Relaxed structures: amorphous SiO2/HfO2 with an oxide layer of 75% Nb and 25% Ti

Each slab has the added oxide between SiO2 below and HfO2 above. Learned potentials melted, quenched and relaxed it. DFT then relaxed only its middle, for up to 12 steps.

A slab (Hf24Nb6O115Si24Ti2), relaxed in r2SCAN:
171
Lattice="10.5 0 0 0 10.5 0 0 0 29" pbc="T T F"
O 7.008 1.477 5.049
O 7.602 4.289 5.082
O 7.91 9.407 5.135
O 3.692 1.853 5.25
O 8.846 6.849 5.308
O 3.615 4.779 5.35
O 2.352 7.379 5.425
O 5.194 10.15 5.453
O 0.074 8.82 5.658
Si 6.789 10.482 5.694
Si 7.038 2.917 5.819
O 2.514 9.981 5.752
Si 9.007 8.393 5.861
Si 3.836 0.393 6.003
Si 3.943 3.288 6.004
Si 7.943 5.652 5.955
Si 1.629 8.667 6.146
Si 2.973 6.073 6.172
O 6.534 6.389 6.267
O 5.534 3.272 6.36
O 1.665 5.462 6.924
O 8.116 2.613 6.985
O 2.869 3.189 7.234
O 4.109 6.675 7.178
O 8.678 5.124 7.319
O 6.96 10.434 7.314
O 0.127 3.354 7.537
O 8.649 8.45 7.459
O 3.984 0.674 7.609
Si 5.672 6.67 7.598
Si 1.584 4.051 7.702
Si 9.042 3.619 7.833
O 1.655 8.47 7.772
Si 7.398 9.168 8.235
O 6.181 8.06 8.294
O 5.913 5.393 8.566
Si 3.52 0.627 9.175
O 1.642 4.477 9.272
Si 2.026 8.662 9.311
O 8.717 3.624 9.425
O 2.182 10.267 9.456
O 3.13 2.106 9.694
O 7.828 9.639 9.713
O 3.478 8.071 9.777
O 0.727 8.048 10.035
Si 5.669 4.998 10.095
O 4.688 0.081 10.19
O 5.203 3.488 10.345
O 8.969 1.359 10.526
O 4.41 5.85 10.611
Si 1.304 4.379 10.837
Si 3.809 2.884 10.93
Si 9.089 2.931 10.852
O 7.014 5.377 10.888
Si 8.113 0.082 11
O 8.908 7.162 11.03
Si 4.409 7.424 10.962
O 6.043 7.782 11.128
O 0.128 3.327 11.18
Si 0.022 7.295 11.272
O 0.842 5.829 11.444
Si 7.369 6.826 11.509
O 2.681 3.871 11.564
Si 5.112 0.463 11.733
O 6.722 0.584 11.671
O 4.3 1.846 12.069
O 9.03 9.857 12.128
O 8.187 3.251 12.19
O 3.578 7.549 12.314
O 0.524 8.021 12.603
O 4.679 9.955 12.913
O 7.424 6.679 13.104
O 0.595 0.656 13.533
Hf 2.078 7.164 13.514
Si 9.614 10.4 13.566
O 8.585 1.143 13.916
Nb 7.707 2.814 14.023
O 5.911 1.822 14.302
O 6.203 4.483 14.317
O 2.999 5.589 14.529
O 5.479 7.858 14.62
Ti 4.284 9.342 14.592
O 9.546 9.232 14.666
O 0.565 6.465 14.822
Nb 6.669 6.46 14.836
O 2.702 8.525 14.762
Nb 1.681 1.519 14.896
O 2.256 3.301 15.034
O 9.023 3.654 15.001
O 3.26 0.595 15.118
Hf 4.387 4.358 15.406
O 8.191 6.864 15.738
Hf 9.957 7.828 16.027
Nb 5.729 1.317 16.094
O 7.463 2.173 16.136
Nb 1.591 5.271 16.089
O 0.414 1.585 16.2
O 5.318 9.933 16.169
O 5.494 5.751 16.317
O 4.627 2.739 16.653
Hf 9.304 2.736 16.903
O 0.228 9.404 17.045
O 0.37 4.199 17.089
O 3.183 5.093 17.058
O 0.918 6.707 17.178
O 6.23 0.997 18.07
O 8.921 0.998 18.061
O 9.127 7.451 18.089
O 6.267 7.817 18.056
O 3.707 7.894 18.111
O 3.809 0.72 18.2
O 8.584 4.186 18.152
Hf 4.993 6.195 18.388
Hf 5.06 9.489 18.419
O 5.557 4.162 18.592
Hf 10.138 5.731 18.59
Nb 10.406 10.254 18.621
Ti 4.941 2.439 18.817
O 0.919 1.304 18.898
Hf 7.683 7.75 19.581
O 1.337 9.399 19.625
Hf 7.659 0.895 19.725
O 1.089 6.237 19.744
Hf 2.591 0.671 19.762
Hf 7.39 4.196 19.823
O 6.52 6.095 19.787
Hf 2.468 7.611 19.756
O 6.582 9.566 19.785
O 9.109 9.655 20.005
O 3.665 2.419 20.111
O 6.296 2.392 20.106
O 3.886 6.223 20.104
O 8.807 2.546 20.24
O 8.922 5.928 20.187
O 3.852 9.505 20.164
O 2.58 0.786 21.838
O 7.829 0.768 21.837
O 2.58 4.279 21.831
O 7.83 4.269 21.832
O 2.579 7.788 21.835
O 7.829 7.772 21.835
O 5.109 0.777 22.031
O 10.359 0.779 22.033
O 5.109 4.277 22.027
O 10.359 4.276 22.033
O 5.109 7.78 22.029
O 10.357 7.781 22.035
Hf 3.993 2.527 22.316
Hf 9.245 2.526 22.319
Hf 3.997 6.028 22.313
Hf 9.247 6.026 22.318
Hf 3.992 9.529 22.32
Hf 9.243 9.528 22.322
Hf 1.329 0.781 23.425
Hf 6.578 0.772 23.422
Hf 1.334 4.279 23.42
Hf 6.582 4.271 23.417
Hf 1.331 7.782 23.422
Hf 6.58 7.772 23.42
O 0.184 2.531 23.849
O 2.627 2.535 23.793
O 5.433 2.525 23.844
O 7.874 2.52 23.79
O 0.189 6.031 23.844
O 2.63 6.032 23.785
O 5.436 6.025 23.841
O 7.879 6.016 23.79
O 2.625 9.533 23.795
O 5.432 9.525 23.848
O 7.874 9.517 23.796
O 0.182 9.534 23.851

A slab (Hf24Nb6O115Si24Ti2), relaxed in r2SCAN:
171
Lattice="10.5 0 0 0 10.5 0 0 0 30" pbc="T T F"
O 0.666 5.363 5.376
O 9.705 2.914 5.458
O 2.442 7.147 5.745
O 4.953 0.424 5.816
O 10.183 0.298 5.885
O 7.594 1.298 5.896
O 0.193 8.203 5.982
O 2.316 9.972 5.982
Si 9.18 1.547 6.234
Si 10.303 4.247 6.191
O 4.221 5.457 6.224
Si 0.956 6.766 6.199
O 5.508 2.968 6.351
O 4.506 8.368 6.444
Si 0.749 9.684 6.448
Si 6.073 1.426 6.498
O 6.653 5.391 6.489
Si 3.874 9.891 6.519
O 9.153 5.271 6.65
Si 3.725 6.947 6.681
Si 5.353 4.503 6.868
O 0.578 3.699 7.512
Si 7.882 5.614 7.495
O 9.308 1.839 7.833
O 0.909 6.389 7.798
O 6.154 0.969 8.064
O 7.91 7.113 8.145
O 0.769 9.697 8.081
O 3.804 10.355 8.083
O 3.369 6.848 8.278
O 5.13 4.514 8.49
Si 10.492 2.656 8.608
O 7.689 4.542 8.716
Si 4.909 0.551 9.033
O 1.204 1.643 8.986
Si 2.011 6.292 8.984
Si 0.984 0.086 9.407
Si 6.316 4.747 9.576
O 4.389 1.918 9.726
O 2.244 4.825 9.698
Si 7.744 7.178 9.76
O 9.878 3.346 9.929
O 6.417 6.276 10.136
O 1.525 7.238 10.209
O 10.148 0.068 10.344
O 5.301 10.076 10.264
O 9.066 6.469 10.387
O 2.193 10.079 10.364
O 7.661 8.63 10.457
O 6.148 3.694 10.766
Si 4.945 2.652 11.065
Si 2.416 4.395 11.28
Si 10.014 3.407 11.546
O 3.679 3.468 11.623
O 1.091 3.651 11.831
Si 1.625 7.033 11.822
Si 10.02 0.417 11.929
Si 5.259 10.431 11.856
O 5.603 1.521 12.034
Si 9.221 6.254 11.986
Si 2.283 9.901 11.984
O 2.605 5.781 12.107
Si 7.761 8.814 12.083
O 9.579 1.966 12.164
O 9.132 4.631 12.197
O 0.174 6.743 12.465
O 2.193 8.37 12.47
O 8.913 9.882 12.507
O 3.757 10.344 12.45
O 0.999 0.199 12.601
O 6.336 9.444 12.578
O 8.13 7.305 12.661
O 4.055 2.672 14.587
O 1.876 5.245 15.306
O 4.344 10.321 15.377
O 6.93 1.697 15.589
O 4.599 5.258 15.717
Nb 5.111 1.53 15.808
Nb 3.298 3.91 15.815
O 0.751 7.971 16.287
O 1.654 2.795 16.41
Nb 1.275 6.132 16.84
O 3.311 7.66 16.805
O 8.338 9.328 16.934
O 4.372 2.732 17.034
O 5.777 8.038 16.963
Nb 4.15 9.352 17.026
O 10.173 0.439 17.083
Hf 8.019 0.881 17.132
O 9.123 2.638 17.188
O 10.31 5.18 17.203
Ti 4.756 6.38 17.19
O 5.778 0.265 17.437
Nb 10.313 9.025 17.492
Nb 0.375 2.365 17.646
O 2.86 5.107 17.597
O 2.699 10.323 17.557
O 6.448 5.846 17.666
Ti 7.462 7.659 17.881
O 9.373 7.478 18.032
O 7.67 1.159 19.064
O 1.035 1.317 19.139
O 1.085 6.361 19.116
O 0.838 9.101 19.126
O 0.608 3.71 19.152
O 4.432 6.494 19.19
O 7.201 8.845 19.232
O 4.329 9.183 19.209
O 7.899 4.005 19.42
O 4.268 1.191 19.472
O 4.449 4.017 19.526
Hf 9.619 5.261 19.495
O 7.846 6.479 19.475
Hf 5.989 0.103 19.639
Hf 2.578 0.082 19.654
Hf 2.759 5.274 19.713
Hf 6.183 5.215 19.78
Hf 0.834 7.905 20.842
Hf 0.739 2.533 20.932
Hf 4.33 2.597 20.94
Hf 7.919 2.553 20.862
Hf 4.415 7.898 20.871
O 9.737 6.673 20.955
Hf 7.959 7.931 20.959
O 6.142 1.508 21.1
O 9.574 1.526 21.084
O 2.679 6.776 21.075
O 2.516 1.484 21.188
O 6.063 6.734 21.163
O 2.512 4.022 21.285
O 9.687 4.093 21.275
O 9.582 9.118 21.33
O 2.562 9.277 21.253
O 6.021 9.326 21.343
O 6.15 3.989 21.399
O 0.836 2.881 23.009
O 4.339 2.878 23.005
O 7.837 2.882 23.004
O 0.844 8.131 22.991
O 4.339 8.13 23.002
O 7.838 8.132 22.995
O 0.842 0.161 23.188
O 4.343 0.157 23.201
O 7.84 0.159 23.195
O 0.844 5.406 23.194
O 4.341 5.406 23.194
O 7.841 5.409 23.192
Hf 2.592 4.29 23.488
Hf 6.091 4.292 23.483
Hf 9.59 4.294 23.489
Hf 2.591 9.543 23.48
Hf 6.092 9.544 23.485
Hf 9.591 9.547 23.474
Hf 0.84 1.626 24.589
Hf 4.342 1.629 24.59
Hf 7.841 1.631 24.588
Hf 0.844 6.883 24.577
Hf 4.343 6.877 24.585
Hf 7.842 6.882 24.58
O 9.592 8.177 24.945
O 2.587 0.48 25.009
O 6.094 0.481 25.016
O 9.593 0.482 25.005
O 2.591 2.923 24.964
O 6.089 2.923 24.959
O 9.584 2.926 24.966
O 2.594 5.732 25.01
O 6.092 5.731 25.008
O 9.593 5.737 25.008
O 2.586 8.175 24.955
O 6.095 8.172 24.957

A slab (Hf24Nb6O115Si24Ti2), relaxed in r2SCAN:
171
Lattice="10.5 0 0 0 10.5 0 0 0 30" pbc="T T F"
O 9.567 7.525 5.295
O 6.724 8.22 5.274
O 1.742 6.793 5.751
O 4.538 7.1 5.795
Si 8.147 7.855 6.063
Si 5.357 8.448 6.212
Si 0.199 6.823 6.274
O 7.968 3.675 6.444
O 10.166 5.298 6.523
Si 3.17 6.574 6.523
O 4.016 9.436 6.554
O 6.979 1.038 6.736
O 5.403 3.307 6.724
O 3.407 5.007 6.775
O 8.493 9.266 6.845
O 7.877 6.436 6.908
Si 6.842 2.643 7.072
Si 8.683 5.002 7.129
O 6.141 8.973 7.569
Si 7.304 10.127 7.557
Si 4.506 4.257 7.691
O 0.11 7.643 7.675
O 3.148 7.397 7.928
Si 3.329 9.028 8.003
O 1.824 9.548 8.252
O 5.345 5.358 8.604
O 6.963 2.756 8.682
O 3.683 3.305 8.702
O 8.854 4.557 8.703
Si 0.592 8.653 8.839
O 7.638 0.006 9.084
O 9.391 1.949 9.329
O 4.172 9.455 9.319
O 10.077 9.801 9.323
Si 8.359 3.189 9.425
Si 9.04 0.407 9.785
Si 2.926 4.014 10.108
O 0.965 7.808 10.145
O 1.377 4.618 10.21
Si 5.455 5.213 10.252
O 2.165 0.252 10.484
O 3.84 5.305 10.585
Si 3.466 9.766 10.729
O 6.698 6.136 10.826
O 5.692 3.749 10.9
O 8.176 3.357 11.005
O 2.922 2.804 11.184
O 9.469 5.8 11.166
O 8.808 0.235 11.383
O 8.319 8.163 11.374
Si 0.481 5.193 11.495
O 3.119 8.378 11.48
Si 2.648 1.308 11.634
Si 8.1 6.579 11.593
O 4.121 0.43 11.739
Si 1.553 7.92 11.653
Si 6.824 3.118 11.87
O 1.312 6.418 12.22
Si 8.148 9.533 12.247
O 6.517 1.624 12.264
O 0.274 3.961 12.53
O 0.867 9.085 12.541
O 6.64 9.598 12.8
O 1.655 1.157 12.865
O 7.009 4.002 13.197
O 7.915 6.442 13.254
Ti 5.515 0.535 13.411
O 9.026 9.438 13.657
O 9.722 1.572 13.781
Nb 0.42 10.442 13.866
O 4.594 2.271 14.003
Si 7.79 5.033 14.129
O 4.117 9.914 14.107
Nb 0.206 3.107 14.261
O 2.098 3.587 14.338
O 9.227 4.471 14.62
O 4.193 5.338 14.764
Nb 3.824 3.533 15.049
O 6.142 0.374 15.183
O 1.116 1.283 15.224
Hf 8.006 8.33 15.17
O 0.747 9.218 15.248
O 6.768 5.305 15.362
O 6.043 8.082 15.495
Nb 4.764 9.779 15.854
O 8.857 6.841 15.972
O 3.463 8.002 15.968
Hf 4.881 6.543 16.2
O 0.241 3.512 16.319
Ti 1.674 8.097 16.455
O 8.374 9.612 16.538
O 0.987 6.502 16.603
O 3.464 0.353 16.703
O 5.285 3.744 16.731
O 2.917 3.062 16.768
Si 6.678 4.618 16.918
Hf 9.774 5.325 16.954
Hf 1.16 1.867 17.077
O 8.11 4.084 17.271
O 10.097 0.835 17.621
O 6.188 5.965 17.692
O 3.653 5.844 17.779
O 5.139 9.234 17.846
Si 9.096 10.114 17.882
O 1.847 9.035 18.024
Nb 3.5 4.115 18.296
O 9.913 8.879 18.562
Hf 3.438 10.198 18.668
O 2.198 1.396 18.785
O 7.955 0.073 18.949
O 9.735 5.714 18.85
O 1.868 4.252 19.137
O 4.834 3.825 19.613
Hf 6.388 9.089 19.619
O 4.923 0.511 19.775
O 2.053 7.324 19.808
O 7.639 7.614 19.781
Nb 0.742 8.696 19.92
O 4.944 7.847 20.264
O 10.157 2.116 20.441
O 2.326 9.927 20.456
Hf 1.393 5.673 20.616
Hf 5.089 5.962 20.643
Hf 8.688 6.127 20.555
Hf 8.468 1.099 20.73
Hf 1.441 1.344 20.745
Hf 5.053 2.08 20.934
O 7.027 2.373 20.89
O 10.335 7.379 20.936
O 6.864 5.21 21.118
O 10.373 10.123 21.09
O 3.108 2.304 21.236
O 3.311 5.218 21.21
O 6.97 10.055 21.249
O 10.218 4.798 21.251
O 1.552 0.852 22.808
O 5.063 0.853 22.805
O 8.557 0.858 22.805
O 1.56 6.101 22.8
O 5.055 6.103 22.803
O 8.556 6.106 22.8
O 1.558 3.572 22.996
O 5.056 3.574 22.993
O 8.557 3.579 23
O 1.555 8.824 22.997
O 5.056 8.825 23.002
O 8.556 8.829 22.996
Hf 3.307 4.69 23.283
Hf 6.806 4.692 23.283
Hf 10.308 4.69 23.283
Hf 3.306 9.938 23.288
Hf 6.806 9.944 23.29
Hf 10.306 9.944 23.289
Hf 1.556 2.105 24.391
Hf 5.057 2.106 24.387
Hf 8.556 2.106 24.392
Hf 1.555 7.351 24.386
Hf 5.055 7.353 24.389
Hf 8.555 7.356 24.385
O 3.308 0.809 24.758
O 6.81 0.811 24.765
O 10.303 0.81 24.766
O 3.307 3.251 24.813
O 6.804 3.254 24.812
O 10.307 3.253 24.815
O 3.306 6.057 24.758
O 6.805 6.06 24.757
O 10.308 6.06 24.754
O 3.303 8.5 24.817
O 6.806 8.502 24.815
O 10.304 8.501 24.813

A slab (Hf24Nb6O115Si24Ti2), relaxed in r2SCAN:
171
Lattice="10.5 0 0 0 10.5 0 0 0 30" pbc="T T F"
O 8.241 4.316 5.349
O 5.349 4.508 5.482
O 0.232 5.026 5.468
O 10.277 2.437 5.871
O 2.716 5.594 5.882
O 0.695 7.567 5.939
Si 9.689 3.949 6.055
O 0.072 10.287 6.117
Si 6.854 4.629 6.164
O 8.18 1.117 6.311
Si 1.188 6.043 6.286
O 2.595 9.152 6.298
Si 3.985 4.705 6.407
O 5.634 1.477 6.531
O 3.477 3.138 6.646
Si 0.996 9.025 6.605
Si 9.772 1.103 6.669
O 6.851 6.189 6.674
O 5.046 8.304 7.11
Si 7.044 1.832 7.226
Si 4.295 1.884 7.343
O 6.988 3.467 7.315
Si 3.743 9.258 7.447
Si 5.669 6.847 7.613
O 3.729 0.395 7.66
O 9.613 4.097 7.682
O 4.532 5.652 7.658
O 0.929 5.877 7.897
O 0.747 9.041 8.216
O 9.845 1.242 8.32
O 7.288 1.22 8.722
O 4.702 2.615 8.727
Si 10.188 5.199 8.72
O 3.22 8.6 8.84
O 8.946 6.193 9.005
O 6.398 7.083 9.038
Si 8.698 1.276 9.496
Si 1.736 8.978 9.464
Si 7.525 6.202 9.79
O 0.585 4.675 10.024
O 7.093 4.679 9.997
O 1.843 10.396 10.248
Si 4.396 2.513 10.329
O 8.9 10.455 10.407
O 8.507 2.54 10.509
O 3.142 3.562 10.55
O 1.185 7.909 10.551
O 4.086 0.974 10.827
Si 1.914 4.551 11.021
O 5.775 2.833 11.12
Si 7.266 3.479 11.075
O 7.628 6.859 11.24
O 2.58 6.01 11.447
Si 2.963 10.475 11.433
Si 2.172 7.556 11.801
O 3.241 8.852 11.781
Si 9.107 10.255 11.988
O 1.334 3.852 12.347
O 0.027 0.311 12.405
O 9.067 8.684 12.387
O 7.693 4.001 12.534
Si 7.732 7.763 12.523
O 6.476 8.814 12.715
O 2.494 0.689 12.818
O 7.931 0.486 12.859
O 1.496 7.573 13.29
Si 1.061 0.693 13.573
Si 6.846 10.094 13.667
O 7.88 6.836 13.837
Si 0.855 3.695 13.865
O 5.686 0.608 14.183
O 0.58 2.106 14.166
O 10.086 4.626 14.157
Hf 8.101 4.72 14.322
O 1.09 10.027 14.718
O 2.115 3.985 14.876
O 6.052 4.379 14.866
Ti 1.106 8.248 14.94
O 7.424 9.427 15.04
O 9.961 7.875 15.677
O 8.488 3.242 15.784
Nb 8.093 7.782 15.871
Nb 5.41 0.864 16.056
O 7.707 5.958 16.07
O 4.182 2.093 16.178
O 5.088 7.123 16.169
O 2.327 7.809 16.238
Nb 5.611 5.292 16.378
O 4.585 9.753 16.556
Nb 2.409 3.501 16.671
O 3.936 4.634 16.983
O 1.746 1.759 17.062
O 9.667 1.036 17.27
O 6.784 1.413 17.288
O 1.133 4.628 17.331
Nb 3.832 8.194 17.324
Nb 8.609 2.412 17.388
O 7.516 8.236 17.521
O 6.505 4.61 17.84
O 2.821 9.228 18.633
O 4.813 7.325 18.799
Hf 1.068 1.386 18.888
O 10.197 2.987 18.893
O 2.333 3.151 19.073
O 2.404 6.553 19.059
O 7.746 2.901 19.185
O 10.335 6.587 19.241
O 0.25 9.978 19.231
O 5.308 10.072 19.198
O 7.814 10.175 19.243
Hf 1.228 4.901 19.386
Hf 6.658 8.406 19.416
O 5.255 2.987 19.461
O 7.27 6.397 19.535
Hf 1.189 8.185 19.562
Hf 6.486 1.237 19.653
Ti 6.595 4.595 19.7
O 2.676 1.05 20.276
Hf 3.686 2.925 20.624
Hf 3.866 6.586 20.619
Hf 3.87 9.933 20.62
Hf 9.166 2.944 20.735
Hf 8.958 6.482 20.723
Hf 9.217 10.077 20.685
O 2.763 4.813 20.845
O 8.048 8.328 20.892
O 0.015 1.35 21.038
O 7.972 4.611 20.999
O 5.3 5.033 21.001
O 2.656 8.268 20.992
O 7.929 1.296 21.107
O 10.498 4.688 21.072
O 5.267 8.248 21.119
O 5.102 1.175 21.19
O 10.482 8.283 21.184
O 4.085 3.028 22.792
O 9.334 3.022 22.792
O 4.084 6.523 22.791
O 9.333 6.525 22.791
O 4.083 10.022 22.79
O 9.333 10.024 22.793
O 1.364 3.023 22.988
O 6.613 3.023 22.989
O 1.362 6.519 22.988
O 6.612 6.525 22.987
O 1.36 10.021 22.988
O 6.613 10.024 22.988
Hf 0.249 1.273 23.274
Hf 5.501 1.272 23.272
Hf 0.249 4.77 23.275
Hf 5.499 4.774 23.275
Hf 0.248 8.27 23.274
Hf 5.499 8.274 23.274
Hf 2.837 3.022 24.378
Hf 8.086 3.022 24.378
Hf 2.836 6.52 24.378
Hf 8.085 6.523 24.377
Hf 2.835 10.021 24.375
Hf 8.087 10.023 24.379
O 4.133 1.274 24.743
O 9.383 1.276 24.75
O 9.38 4.774 24.746
O 4.133 8.273 24.748
O 1.692 1.273 24.801
O 6.941 1.272 24.803
O 1.69 4.771 24.804
O 4.133 4.776 24.75
O 6.939 4.774 24.802
O 1.692 8.271 24.798
O 6.942 8.275 24.801
O 9.384 8.273 24.75

A slab (Hf24Nb6O115Si24Ti2), relaxed in r2SCAN:
171
Lattice="10.5 0 0 0 10.5 0 0 0 30" pbc="T T F"
O 6.974 1.133 5.452
O 4.211 0.313 5.632
O 9.504 0.503 5.642
O 8.792 3.213 5.641
O 1.548 0.157 5.676
Si 8.408 1.641 6.04
O 10.424 8.464 6.17
Si 5.689 0.572 6.302
Si 2.854 0.858 6.348
O 9.564 5.928 6.29
Si 0.152 10.073 6.335
O 3.076 2.492 6.423
Si 8.686 4.574 6.587
O 7.142 5.053 6.568
O 6.045 9.573 6.797
Si 9.586 7.378 7.067
O 4.683 4.481 7.185
O 8.088 7.968 7.166
O 5.433 1.809 7.339
Si 4.251 2.934 7.485
Si 5.97 5.375 7.632
O 8.391 1.663 7.675
O 5.741 6.997 7.711
Si 6.633 8.383 7.709
O 2.651 0.529 7.958
O 0.504 2.255 8.013
O 0.215 10.229 7.971
O 9.149 4.119 8.081
Si 9.465 2.589 8.477
Si 1.196 0.878 8.592
O 10.138 7.206 8.6
O 3.826 2.789 9.024
O 6.43 4.784 9.068
O 6.766 9.087 9.152
O 9.208 2.275 10.026
Si 10.037 6.831 10.132
O 0.972 1.008 10.198
O 8.71 5.904 10.305
Si 7.119 5.53 10.372
O 0.726 3.724 10.494
O 6.279 6.892 10.467
Si 6.478 8.46 10.604
Si 3.724 3.116 10.671
O 0.906 6.218 10.746
Si 0.114 2.282 10.828
O 3.141 4.646 10.838
O 9.895 8.281 10.821
O 5.086 9.067 11.076
Si 1.576 4.852 11.278
O 2.586 2.315 11.595
O 5.017 2.75 11.628
O 6.895 4.778 11.76
O 7.546 8.821 11.753
Si 9.104 8.782 12.107
O 3.36 10.461 12.114
O 10.227 2.227 12.386
Si 4.708 9.691 12.479
O 9.559 10.261 12.499
Si 2.728 1.248 12.812
O 1.421 4.716 12.899
O 5.864 0.225 13.041
Si 10.311 0.903 13.287
O 9.363 4.838 13.275
O 9.473 7.796 13.329
Nb 5.684 2.067 13.363
O 7.284 2.894 13.387
Ti 7.601 4.841 13.45
O 1.386 0.726 13.519
O 1.64 8.104 13.517
O 4.362 8.578 13.581
O 7.084 6.629 13.855
O 3.708 1.764 13.995
Si 0.282 4.815 14.052
Si 0.251 7.73 14.303
Si 3.014 8.237 14.384
O 9.69 1.084 14.762
O 0.402 6.212 14.863
O 3.271 6.796 15.037
O 0.239 3.611 15.177
O 3.128 3.954 15.161
O 5.695 2.444 15.304
O 7.22 4.75 15.392
O 0.039 8.84 15.461
O 2.725 9.418 15.493
Nb 6.961 6.91 15.701
O 6.488 8.741 15.813
Nb 10.302 2.073 16.216
Nb 3.561 5.346 16.218
Hf 3.724 2.26 16.302
O 1.718 1.632 16.547
O 4.656 0.584 16.726
O 5.304 6.389 16.694
O 8.447 6.775 16.718
O 8.521 2.309 16.801
Hf 6.732 3.483 16.818
Nb 1.337 9.343 16.802
O 4.76 3.894 17.121
O 1.683 7.646 17.165
Ti 5.767 9.781 17.159
O 10.373 0.304 17.467
O 2.364 5.151 17.554
O 6.988 5.05 18.346
O 4.872 8.747 18.325
O 7.079 10.394 18.274
O 3.186 2.428 18.487
O 10.372 2.56 18.533
O 2.388 9.939 18.466
O 10.296 5.285 18.619
O 6.926 2.471 18.666
O 10.208 7.931 18.703
Hf 1.526 1.304 18.79
Hf 8.563 1.251 18.847
Hf 5.324 6.578 18.804
O 7.017 7.673 18.827
Hf 8.605 6.398 18.874
Hf 1.436 6.492 18.889
O 3.372 7.022 19.098
O 4.988 4.936 19.962
Hf 3.524 8.896 20.024
O 0.524 0.072 20.084
Hf 3.42 3.594 20.161
Hf 6.75 3.772 20.169
Hf 10.356 3.891 20.154
O 1.713 4.919 20.241
Hf 6.625 9.226 20.152
O 8.536 10.141 20.207
Nb 10.161 8.971 20.299
O 8.536 4.915 20.366
O 4.954 10.219 20.423
O 1.624 2.393 20.587
O 8.661 2.367 20.565
O 1.479 7.903 20.572
O 5.094 2.562 20.715
O 8.695 7.597 20.688
O 5.211 7.664 20.658
O 3.338 3.586 22.286
O 6.85 3.584 22.289
O 10.346 3.586 22.289
O 3.342 8.833 22.281
O 6.85 8.833 22.283
O 10.345 8.834 22.282
O 3.341 1.057 22.481
O 6.846 1.056 22.478
O 10.343 1.057 22.484
O 3.344 6.306 22.482
O 6.842 6.304 22.478
O 10.342 6.305 22.482
Hf 1.592 2.172 22.773
Hf 5.093 2.17 22.765
Hf 8.595 2.174 22.77
Hf 1.592 7.42 22.763
Hf 5.094 7.42 22.766
Hf 8.593 7.422 22.764
Hf 3.342 4.834 23.873
Hf 6.843 4.836 23.872
Hf 10.342 4.835 23.875
Hf 3.342 10.081 23.868
Hf 6.845 10.085 23.868
Hf 10.343 10.082 23.869
O 1.595 3.538 24.249
O 5.09 3.539 24.237
O 8.598 3.539 24.247
O 1.595 8.785 24.238
O 5.094 8.788 24.237
O 8.596 8.788 24.239
O 1.592 0.728 24.299
O 5.094 0.729 24.291
O 8.592 0.731 24.298
O 1.591 5.981 24.296
O 5.094 5.982 24.299
O 8.589 5.983 24.296
